Relaxed structures from a DFT study of a regular O atom near the interface of amorphous HfO2 on amorphous In3GaZn2O8

They can include metastable forms and reference structures, such as a clean host or a free molecule. Learned potentials proposed many of the starting structures, and made any amorphous part.

A reaction's end (Ga10HHf40In30O160Zn20, charge +1), relaxed in r2SCAN:
261
Lattice="11 0 0 0 11 0 0 0 26.6804" pbc="T T T"
O 4.356 5.755 0.322
In 1.738 9.272 0.283
O 5.074 0.034 0.548
O 3.486 8.27 0.734
Ga 0.83 4.099 0.762
O 10.513 5.41 0.914
In 9.623 1.846 0.957
Zn 5.047 1.905 1.099
O 0.426 7.786 1.138
O 6.997 5.319 1.423
Zn 6.915 7.417 1.433
O 7.431 9.653 1.475
O 8.866 7.352 1.595
In 9.627 9.398 1.802
O 0.575 2.632 1.926
O 0.71 10.206 1.933
In 1.857 0.961 2.04
O 1.945 5.053 2.007
In 4.856 9.511 1.971
In 3.665 6.508 2.107
Zn 7.216 0.426 2.237
In 8.88 5.266 2.317
O 3.556 2.168 2.425
Ga 0.741 6.463 2.422
O 9.236 0.411 2.48
O 6.41 2.275 2.517
Zn 5.94 4.128 2.463
O 9.127 3.203 2.748
O 5.388 7.613 2.768
O 3.133 10.412 2.966
Zn 3.02 3.804 3.307
O 2.131 7.33 3.314
O 4.596 5.018 3.467
O 5.801 10.71 3.535
O 10.517 5.889 3.67
In 1.562 9.237 3.745
Zn 4.278 0.88 3.808
Zn 7.756 2.404 3.95
O 10.282 9.079 3.902
In 10.976 3.413 3.965
O 0.702 1.282 4.229
O 7.888 5.61 4.218
In 9.964 0.126 4.504
In 5.771 6.563 4.656
In 9.239 7.361 4.652
O 1.853 3.869 4.828
O 8.023 0.672 4.936
O 7.282 8.071 4.888
In 6.651 9.931 5.303
O 3.515 1.362 5.459
O 9.774 3.631 5.631
O 7.039 3.063 5.65
O 3.858 6.862 5.722
Ga 8.068 4.624 5.823
O 1.879 9.182 5.81
In 1.55 1.299 6.19
In 2.614 5.223 6.221
O 6.299 5.453 6.334
O 4.751 9.692 6.329
O 10.713 0.066 6.496
O 9.889 7.941 6.534
Ga 3.405 8.418 6.567
Zn 5.476 3.546 6.823
Ga 4.248 0.401 6.857
In 7.624 1.413 6.936
Zn 0.301 9.185 6.932
O 7.474 10.338 7.185
O 5.565 1.536 7.399
O 8.787 5.317 7.418
O 0.974 5.532 7.413
O 3.802 4.152 7.493
In 10.53 3.974 7.657
O 2.713 0.341 7.849
O 0.843 2.292 7.915
Ga 9.113 7.061 7.901
O 9.066 2.299 8.073
Zn 6.453 5.976 8.143
O 3.001 8.06 8.38
In 10.32 0.577 8.534
O 7.522 7.543 8.728
O 6.351 3.998 8.765
O 0.502 9.727 8.831
Zn 1.361 6.635 8.943
In 7.021 9.645 9.061
O 10.366 7.008 9.267
Zn 5.42 1.261 9.397
Zn 2.105 1.974 9.36
In 2.621 9.893 9.434
In 4.355 4.372 9.538
O 4.965 10.332 9.576
O 7.282 1.151 9.722
O 9.046 10.015 9.672
In 8.008 3.289 9.767
O 10.009 4.213 9.786
O 5.341 6.328 9.755
O 3.984 2.373 9.884
O 2.657 5.567 10.128
Ga 10.438 8.778 10.175
O 10.428 1.176 10.5
In 3.713 7.33 10.503
O 1.402 7.922 10.602
O 2.301 0.429 10.751
Ga 9.732 5.86 10.76
O 1.629 2.924 11.137
In 6.952 7.033 11.063
O 7.946 5.215 11.176
O 6.701 9.093 11.157
In 8.54 0.515 11.255
O 9.13 7.611 11.323
In 10.602 2.991 11.636
O 3.636 9.061 11.555
Ga 5.19 10.099 11.567
Zn 0.737 0.308 11.823
O 8.5 2.648 11.78
In 3.562 1.882 11.933
O 4.05 4.034 12.046
In 2.037 4.751 12.005
O 10.763 9.606 11.959
O 10.861 5.237 12.122
O 5.439 0.864 12.235
O 5.254 6.772 12.498
In 1.156 8.142 12.63
Zn 8.058 4.173 12.917
O 10.776 1.381 13.14
H 3.337 8.702 13.109
In 9.068 8.748 13.092
O 8.13 10.692 13.092
Ga 5.006 5.08 13.182
O 2.098 6.34 13.393
O 2.606 0.999 13.573
O 5.246 9.829 13.668
O 1.135 3.768 13.847
O 6.389 4.073 13.79
O 10.655 7.529 13.943
O 2.759 8.69 13.944
O 7.656 7.613 14.027
Zn 5.795 7.979 14.01
Hf 6.336 0.407 14.25
Hf 0.066 5.542 14.323
O 9.278 4.508 14.371
Zn 3.404 10.478 14.447
Zn 9.714 0.577 14.656
Hf 1.114 1.95 14.676
O 4.288 5.246 14.925
O 5.162 1.912 15.114
Hf 3.06 6.855 15.22
O 0.429 10.754 15.308
O 8.018 0.373 15.467
Zn 8.284 6.732 15.574
O 10.371 2.291 15.692
O 4.798 7.9 15.698
Hf 5.785 3.889 15.768
O 1.539 5.628 15.866
O 5.708 10.72 16.149
O 2.394 2.305 16.224
O 10.023 5.965 16.173
O 2.982 10.652 16.333
O 7.473 2.816 16.364
Hf 9.271 3.835 16.379
O 6.897 5.474 16.354
O 2.115 7.896 16.793
Hf 4.256 1.178 16.857
Hf 1.16 9.768 16.852
O 7.601 7.968 17.055
Hf 5.749 8.916 17.177
O 4.566 3.418 17.317
Hf 7.795 0.96 17.36
O 10.664 8.284 17.474
O 0.103 4.098 17.561
Hf 0.583 6.409 17.55
O 9.521 10.726 17.712
Hf 2.009 3.354 17.867
O 8.651 4.708 18.146
O 5.904 1.308 18.29
O 9.195 2.121 18.304
Hf 7.092 6.022 18.324
Hf 8.963 8.857 18.418
O 5.282 7.428 18.477
O 7.2 10.097 18.507
O 4.493 9.942 18.557
O 1.236 10.719 18.606
O 3.318 1.905 18.687
O 2.162 5.224 18.677
O 0.859 2.209 19.148
Hf 10.437 0.634 19.321
O 5.981 4.801 19.282
Hf 5.196 3.022 19.434
Hf 10.059 3.744 19.423
O 10.708 5.948 19.465
O 8.315 7.209 19.508
Hf 3.775 8.251 19.621
O 1.645 7.836 19.756
Hf 5.914 10.816 20.039
O 9.982 9.524 20.071
Hf 2.464 0.761 20.16
O 6.798 2.394 20.479
Hf 1.562 5.851 20.6
O 4.49 1.089 20.749
O 8.669 4.566 20.676
O 3.696 6.545 20.677
O 9.779 2.045 20.755
O 2.738 9.835 20.861
O 0.453 4.087 21.05
O 5.1 9.102 20.99
O 0.594 0.267 21.078
Hf 9.323 6.382 21.136
O 4.321 3.726 21.16
Hf 0.725 9.136 21.217
O 7.349 10.679 21.374
O 2.281 2.019 21.765
O 0.143 7.053 21.836
Hf 7.516 3.464 21.945
Hf 0.288 2.239 22.128
O 8.058 7.64 22.091
Hf 4.429 5.519 22.269
O 6.45 5.202 22.39
O 2.268 5.669 22.516
Hf 4.154 2.2 22.681
Hf 3.895 9.215 22.704
Hf 8.239 9.552 22.663
O 10.25 9.421 22.828
O 1.971 8.604 22.868
O 8.921 5.407 23.06
O 4.198 0.112 23.169
O 6.21 2.381 23.243
O 8.917 2.651 23.28
O 4.8 7.416 23.298
O 4.039 4.079 23.646
O 0.6 0.724 23.757
Hf 7.308 6.597 23.8
Hf 1.367 6.877 23.82
O 0.448 3.312 23.854
O 7.312 8.662 24.265
O 8.629 10.946 24.258
O 3.224 1.899 24.612
Hf 9.719 4.255 24.57
Hf 7.535 1.727 24.682
Hf 10.524 10.275 24.713
O 6.144 0.212 24.942
O 10.96 5.937 24.92
O 3.767 9.251 24.895
O 5.784 5.822 24.987
O 2.821 6.32 25.045
Hf 4.138 0.182 25.315
Hf 1.173 1.921 25.302
O 0.601 8.528 25.264
O 8.043 3.525 25.503
O 8.449 6.244 25.484
Hf 3.85 4.318 25.615
Hf 4.507 7.394 25.593
Hf 7.299 9.902 26.076
O 10.853 0.581 26.236
O 10.593 3.141 26.213
O 9.302 9.163 26.226
O 2.164 3.539 26.312
Zn 6.749 4.699 26.303
O 5.295 3.158 26.359
Hf 10.061 7.138 26.36
O 2.389 0.338 26.543
O 6.058 8.304 26.555
O 7.933 0.974 26.652

A reaction's end (Ga10HHf40In30O160Zn20, charge +1), relaxed in r2SCAN:
261
Lattice="11 0 0 0 11 0 0 0 26.6804" pbc="T T T"
O 4.347 5.749 0.344
In 1.725 9.256 0.263
O 5.06 0.03 0.52
O 3.47 8.263 0.735
Ga 0.842 4.094 0.753
O 10.514 5.405 0.924
In 9.629 1.849 0.953
Zn 5.042 1.895 1.075
O 0.405 7.796 1.14
O 7.003 5.319 1.428
Zn 6.904 7.403 1.425
O 7.412 9.654 1.476
O 8.853 7.348 1.594
In 9.598 9.402 1.792
O 0.572 2.626 1.92
In 4.86 9.51 1.944
O 0.679 10.233 1.889
In 1.871 0.969 1.959
O 1.941 5.057 2.001
In 3.654 6.516 2.126
Zn 7.205 0.453 2.194
In 8.877 5.274 2.34
O 3.551 2.181 2.4
Zn 5.902 4.134 2.422
Ga 0.727 6.459 2.412
O 9.217 0.42 2.472
O 6.405 2.293 2.497
O 9.129 3.212 2.767
O 5.387 7.619 2.768
O 3.118 10.424 2.904
Zn 3.015 3.807 3.304
O 2.104 7.347 3.308
O 4.597 5.02 3.472
O 5.78 10.738 3.499
O 10.508 5.911 3.678
In 1.516 9.266 3.659
Zn 4.237 0.877 3.786
Zn 7.721 2.444 3.946
O 10.246 9.099 3.892
In 10.973 3.413 3.978
O 0.658 1.302 4.252
O 7.896 5.631 4.252
In 9.93 0.142 4.497
In 5.787 6.572 4.653
In 9.24 7.382 4.671
O 1.844 3.917 4.81
O 7.994 0.711 4.932
O 7.287 8.101 4.888
In 6.629 9.961 5.254
O 3.472 1.372 5.435
O 3.839 6.893 5.623
O 7.04 3.118 5.668
O 9.785 3.655 5.66
O 1.837 9.338 5.707
Ga 8.096 4.659 5.866
In 1.515 1.229 6.191
In 2.593 5.273 6.2
O 4.73 9.717 6.273
O 6.327 5.526 6.38
Ga 3.341 8.467 6.41
O 10.651 0.056 6.512
O 9.926 7.911 6.565
Ga 4.227 0.418 6.819
Zn 5.481 3.625 6.828
In 7.614 1.448 6.925
Zn 0.319 9.188 6.928
O 7.426 10.37 7.156
O 5.538 1.578 7.351
O 3.807 4.234 7.486
O 8.823 5.299 7.49
O 0.989 5.533 7.454
In 10.572 3.969 7.678
O 2.706 0.334 7.843
O 0.836 2.252 7.942
Ga 9.222 7.018 7.962
O 9.039 2.326 8.1
O 2.794 8.09 8.127
Zn 6.393 6.058 8.194
In 10.301 0.607 8.537
O 6.31 4.088 8.811
O 7.597 7.526 8.757
Zn 1.533 6.712 8.929
O 0.432 9.724 8.858
In 7.007 9.609 8.987
Zn 5.381 1.336 9.308
Zn 2.128 1.915 9.369
O 10.505 7.066 9.359
In 2.566 9.794 9.362
In 4.298 4.456 9.538
O 4.899 10.348 9.502
O 7.212 1.223 9.736
O 8.978 10.079 9.661
In 7.994 3.361 9.769
O 10.037 4.235 9.815
O 5.259 6.472 9.834
O 3.973 2.425 9.895
O 2.624 5.585 10.203
Ga 10.322 8.855 10.187
O 10.417 1.163 10.518
O 2.373 0.354 10.741
O 1.865 8.134 10.704
Ga 9.787 5.89 10.798
In 6.983 7.067 11.039
In 3.736 7.182 11.12
O 6.676 9.137 11.075
In 8.483 0.565 11.245
O 1.647 2.892 11.198
O 7.99 5.254 11.179
O 9.111 7.663 11.312
Ga 5.259 10.27 11.351
In 10.602 2.993 11.615
Zn 0.776 0.342 11.802
O 8.498 2.68 11.78
In 3.579 1.905 11.944
O 10.847 9.582 11.928
O 3.861 9.165 12
O 4.064 4.065 12.079
In 2.03 4.748 12.089
O 10.883 5.25 12.172
O 5.46 0.855 12.272
O 5.394 6.783 12.574
In 1.371 8.327 12.78
Zn 8.052 4.207 12.92
H 4.313 9.103 12.876
O 8.109 10.654 13.038
O 10.848 1.426 13.148
In 9.158 8.778 13.107
O 2.587 6.561 13.16
Ga 4.978 5.098 13.265
O 2.644 1.005 13.582
O 6.391 4.085 13.792
O 1.211 3.901 13.937
O 10.739 7.512 13.855
O 5.274 9.819 13.924
O 7.776 7.611 14.041
Zn 5.944 7.971 14.122
Hf 6.389 0.404 14.281
O 9.23 4.556 14.408
Hf 10.99 5.576 14.376
Zn 3.385 10.439 14.448
O 2.316 8.768 14.629
Zn 9.816 0.67 14.707
Hf 1.195 2.013 14.704
O 4.313 5.286 14.999
O 5.197 1.907 15.107
O 8.115 0.387 15.414
Hf 3.143 6.989 15.364
O 0.528 10.907 15.387
Zn 8.31 6.706 15.608
O 10.442 2.391 15.665
Hf 5.824 3.889 15.773
O 1.495 5.896 15.821
O 4.915 7.922 15.755
O 2.462 2.375 16.241
O 10.017 5.946 16.246
O 5.923 10.822 16.294
O 7.492 2.783 16.36
Hf 9.267 3.838 16.435
O 6.94 5.454 16.384
O 3.138 10.714 16.369
Hf 1.375 9.725 16.735
Hf 4.369 1.218 16.905
O 7.652 7.962 17.049
Hf 7.79 0.903 17.34
O 2.481 7.832 17.262
Hf 5.823 8.951 17.253
O 4.68 3.398 17.356
O 10.803 8.289 17.392
O 0.143 4.109 17.591
Hf 0.655 6.415 17.657
O 9.49 10.692 17.682
Hf 2.023 3.319 17.926
O 8.632 4.657 18.204
O 9.244 2.094 18.253
O 5.965 1.294 18.379
Hf 7.081 6.025 18.358
Hf 9.05 8.814 18.362
O 5.331 7.415 18.484
O 1.289 10.672 18.507
O 4.504 9.926 18.566
O 7.242 10.025 18.574
O 3.368 1.898 18.705
O 2.191 5.193 18.717
O 0.896 2.143 19.138
Hf 10.482 0.58 19.256
Hf 10.05 3.693 19.441
O 5.981 4.832 19.358
Hf 3.635 8.175 19.437
Hf 5.247 3.018 19.477
O 10.691 5.892 19.5
O 8.349 7.193 19.499
O 1.518 7.743 19.763
O 10.015 9.492 20.022
Hf 2.504 0.694 20.123
Hf 5.913 10.729 20.076
O 6.83 2.462 20.543
Hf 1.537 5.793 20.648
O 9.82 1.962 20.718
O 8.712 4.522 20.729
O 3.638 6.578 20.673
O 4.52 1.058 20.759
O 2.726 9.733 20.773
O 5.087 9.051 20.945
O 0.634 0.202 21.027
O 0.486 4.01 21.042
Hf 9.304 6.361 21.149
O 4.281 3.708 21.159
Hf 0.711 9.089 21.213
O 7.34 10.687 21.424
O 2.297 1.946 21.739
O 0.11 6.993 21.888
Hf 7.508 3.505 22.022
Hf 0.311 2.163 22.099
O 8.041 7.623 22.104
Hf 4.402 5.506 22.241
O 6.415 5.218 22.399
O 2.26 5.644 22.546
Hf 3.905 9.153 22.628
Hf 4.155 2.169 22.671
Hf 8.219 9.536 22.682
O 1.965 8.573 22.845
O 10.232 9.411 22.815
O 4.196 0.052 23.136
O 8.862 5.367 23.088
O 6.197 2.381 23.278
O 8.915 2.616 23.295
O 4.798 7.381 23.298
O 4.037 4.068 23.642
O 0.607 0.687 23.735
O 0.448 3.271 23.825
Hf 7.267 6.595 23.813
Hf 1.354 6.87 23.836
O 7.279 8.653 24.276
O 8.62 10.925 24.276
O 3.22 1.856 24.578
Hf 9.733 4.215 24.557
Hf 7.528 1.713 24.693
Hf 10.516 10.261 24.705
O 6.138 0.195 24.93
O 10.935 5.918 24.918
O 3.742 9.213 24.878
O 5.763 5.804 25.01
O 2.803 6.306 25.067
Hf 4.13 0.136 25.273
Hf 1.178 1.91 25.275
O 0.585 8.509 25.253
O 8.058 3.512 25.511
O 8.412 6.27 25.503
Hf 3.864 4.321 25.612
Hf 4.486 7.385 25.601
Hf 7.286 9.892 26.074
O 10.841 0.588 26.21
O 10.609 3.141 26.207
O 9.293 9.156 26.227
O 2.179 3.512 26.305
Zn 6.774 4.698 26.305
O 5.309 3.161 26.355
Hf 10.037 7.123 26.364
O 2.379 0.318 26.51
O 6.035 8.304 26.565
O 7.92 0.969 26.667

A reaction's end (Ga10HHf40In30O160Zn20, charge +1), relaxed in HSE06:
261
Lattice="11 0 0 0 11 0 0 0 26.6804" pbc="T T T"
O 4.351 5.807 0.319
In 1.729 9.269 0.279
O 5.052 0.064 0.562
O 3.488 8.307 0.726
Ga 0.822 4.099 0.77
O 10.509 5.417 0.916
In 9.636 1.844 0.961
Zn 5.044 1.923 1.129
O 0.431 7.793 1.123
O 7.033 5.342 1.418
Zn 6.914 7.433 1.424
O 7.438 9.679 1.461
O 8.871 7.378 1.572
In 9.616 9.419 1.796
O 0.597 2.614 1.927
O 0.698 10.219 1.916
In 1.883 0.957 1.97
O 1.947 5.083 1.975
In 4.842 9.537 1.969
In 3.667 6.545 2.103
Zn 7.205 0.437 2.245
In 8.898 5.285 2.333
O 3.547 2.166 2.45
Zn 5.954 4.156 2.433
Ga 0.742 6.476 2.412
O 9.23 0.428 2.483
O 6.44 2.304 2.511
O 9.164 3.224 2.762
O 5.383 7.646 2.76
O 3.106 10.419 2.944
Zn 3.021 3.841 3.267
O 2.129 7.367 3.28
O 4.609 5.049 3.432
O 5.771 10.727 3.538
O 10.499 5.967 3.655
In 1.533 9.254 3.713
Zn 4.215 0.863 3.842
O 10.257 9.104 3.893
Zn 7.77 2.423 3.953
In 10.993 3.369 3.988
O 7.899 5.626 4.225
O 0.653 1.286 4.298
In 9.934 0.125 4.513
In 5.763 6.576 4.647
In 9.223 7.389 4.647
O 1.843 3.967 4.76
O 8.006 0.673 4.94
O 7.269 8.091 4.868
In 6.62 9.936 5.291
O 3.452 1.306 5.504
O 9.795 3.662 5.635
O 7.061 3.076 5.663
O 3.829 6.869 5.682
Ga 8.087 4.637 5.826
O 1.845 9.235 5.77
In 1.513 1.146 6.238
In 2.591 5.235 6.207
O 6.314 5.482 6.318
O 4.73 9.685 6.311
O 10.655 0.01 6.521
O 9.899 7.885 6.534
Ga 3.365 8.429 6.521
Zn 5.492 3.565 6.808
Ga 4.231 0.374 6.894
In 7.599 1.409 6.936
Zn 0.29 9.15 6.946
O 7.411 10.344 7.179
O 5.543 1.538 7.385
O 3.815 4.184 7.45
O 8.793 5.278 7.447
O 0.992 5.482 7.459
In 10.546 3.933 7.657
O 2.706 0.256 7.9
O 0.829 2.222 7.92
Ga 9.156 7.004 7.914
O 9.056 2.277 8.056
Zn 6.436 5.987 8.135
O 2.925 8.052 8.292
In 10.284 0.568 8.542
O 7.555 7.517 8.718
O 6.338 4.024 8.767
Zn 1.446 6.649 8.943
O 0.432 9.689 8.867
In 6.978 9.578 9.026
O 10.407 7.018 9.3
Zn 5.412 1.26 9.385
Zn 2.107 1.892 9.365
In 4.334 4.365 9.48
In 2.575 9.772 9.482
O 5.02 10.326 9.575
O 7.264 1.262 9.748
O 8.952 10.048 9.656
In 8.005 3.312 9.755
O 10 4.193 9.78
O 5.317 6.351 9.752
O 3.972 2.376 9.887
Ga 10.288 8.8 10.15
O 2.689 5.514 10.168
O 10.386 1.139 10.507
O 1.615 7.903 10.623
In 3.745 7.233 10.734
O 2.307 0.36 10.755
Ga 9.74 5.838 10.756
In 6.94 6.998 11.037
O 1.607 2.866 11.14
O 7.952 5.21 11.17
O 6.711 9.042 11.156
In 8.476 0.549 11.25
O 9.099 7.595 11.297
In 10.596 2.955 11.627
O 3.722 9.065 11.601
Ga 5.24 10.099 11.554
Zn 0.711 0.274 11.795
O 8.518 2.663 11.788
In 3.566 1.84 11.923
O 10.756 9.541 11.896
In 2.028 4.682 12.014
O 4.017 3.97 12.111
O 10.867 5.22 12.11
O 5.458 0.848 12.235
O 5.218 6.718 12.494
In 1.131 8.097 12.604
Zn 8.053 4.169 12.926
H 3.312 8.752 13.044
O 10.805 1.353 13.142
In 9.038 8.732 13.058
O 8.13 10.673 13.065
Ga 4.976 5.03 13.211
O 2.106 6.317 13.366
O 2.64 1.001 13.584
O 5.273 9.836 13.713
O 1.129 3.759 13.846
O 6.389 4.071 13.804
O 10.631 7.512 13.9
O 2.737 8.686 13.895
O 7.648 7.602 14.015
Zn 5.788 7.973 13.997
Hf 6.353 0.407 14.261
Hf 0.062 5.529 14.309
O 9.281 4.502 14.377
Zn 3.411 10.454 14.446
Zn 9.745 0.59 14.679
Hf 1.141 1.936 14.671
O 4.292 5.25 14.948
O 5.178 1.906 15.125
Hf 3.055 6.862 15.2
O 0.458 10.765 15.33
O 8.039 0.375 15.452
Zn 8.278 6.731 15.571
O 10.397 2.3 15.685
O 4.79 7.906 15.693
Hf 5.799 3.884 15.783
O 1.531 5.643 15.841
O 2.404 2.3 16.233
O 10.027 5.962 16.162
O 5.758 10.745 16.192
O 3.015 10.645 16.34
O 7.484 2.807 16.368
Hf 9.282 3.827 16.383
O 6.907 5.468 16.363
O 2.113 7.891 16.773
Hf 4.274 1.187 16.869
Hf 1.19 9.767 16.858
O 7.605 7.963 17.061
Hf 5.75 8.914 17.179
O 4.587 3.394 17.322
Hf 7.791 0.945 17.355
Hf 0.58 6.402 17.534
O 10.677 8.287 17.475
O 0.108 4.101 17.562
O 9.508 10.725 17.721
Hf 2.009 3.347 17.872
O 8.664 4.708 18.143
O 5.917 1.304 18.321
O 9.204 2.116 18.296
Hf 7.102 6.021 18.329
Hf 8.972 8.855 18.42
O 5.296 7.431 18.482
O 7.2 10.082 18.512
O 4.502 9.926 18.569
O 1.245 10.723 18.606
O 3.328 1.913 18.698
O 2.158 5.223 18.665
O 0.868 2.208 19.146
Hf 10.445 0.636 19.318
O 5.982 4.799 19.266
Hf 10.06 3.741 19.422
Hf 5.21 3.02 19.454
O 10.718 5.955 19.463
O 8.326 7.21 19.511
Hf 3.793 8.241 19.64
O 1.669 7.84 19.766
Hf 5.912 10.804 20.04
O 9.998 9.53 20.063
Hf 2.471 0.766 20.164
O 6.805 2.429 20.507
Hf 1.568 5.856 20.592
O 9.801 2.044 20.746
O 8.675 4.569 20.672
O 3.7 6.526 20.675
O 4.499 1.09 20.754
O 2.746 9.84 20.866
O 0.457 4.092 21.041
O 5.1 9.096 21.003
O 0.607 0.273 21.071
Hf 9.335 6.38 21.132
O 4.336 3.73 21.181
Hf 0.734 9.141 21.214
O 7.354 10.668 21.363
O 2.291 2.023 21.766
O 0.151 7.058 21.831
Hf 7.514 3.501 21.969
Hf 0.299 2.246 22.12
O 8.083 7.64 22.098
Hf 4.418 5.527 22.289
O 6.443 5.232 22.397
O 2.265 5.676 22.514
Hf 4.163 2.208 22.691
Hf 3.892 9.232 22.712
Hf 8.249 9.555 22.656
O 10.257 9.432 22.823
O 1.972 8.611 22.865
O 8.91 5.393 23.049
O 4.214 0.125 23.179
O 6.216 2.398 23.258
O 8.916 2.662 23.282
O 4.782 7.432 23.3
O 0.598 0.739 23.748
O 4.041 4.083 23.666
Hf 7.315 6.607 23.798
Hf 1.368 6.887 23.815
O 0.437 3.318 23.853
O 8.634 10.943 24.248
O 7.322 8.669 24.256
O 3.221 1.895 24.617
Hf 9.714 4.271 24.578
Hf 7.553 1.732 24.676
Hf 10.532 10.286 24.706
O 10.962 5.952 24.916
O 3.766 9.269 24.888
O 6.152 0.229 24.96
O 5.788 5.851 24.99
O 2.827 6.335 25.037
Hf 4.144 0.192 25.321
Hf 1.169 1.942 25.287
O 0.608 8.543 25.26
O 8.033 3.535 25.489
O 8.466 6.239 25.465
Hf 3.832 4.36 25.629
Hf 4.511 7.422 25.591
Hf 7.32 9.915 26.066
O 10.858 0.6 26.22
O 10.586 3.15 26.222
O 9.317 9.176 26.219
O 2.152 3.551 26.307
Zn 6.749 4.713 26.301
O 5.26 3.224 26.427
Hf 10.061 7.149 26.366
O 2.383 0.331 26.539
O 6.064 8.332 26.543
O 7.962 0.986 26.636
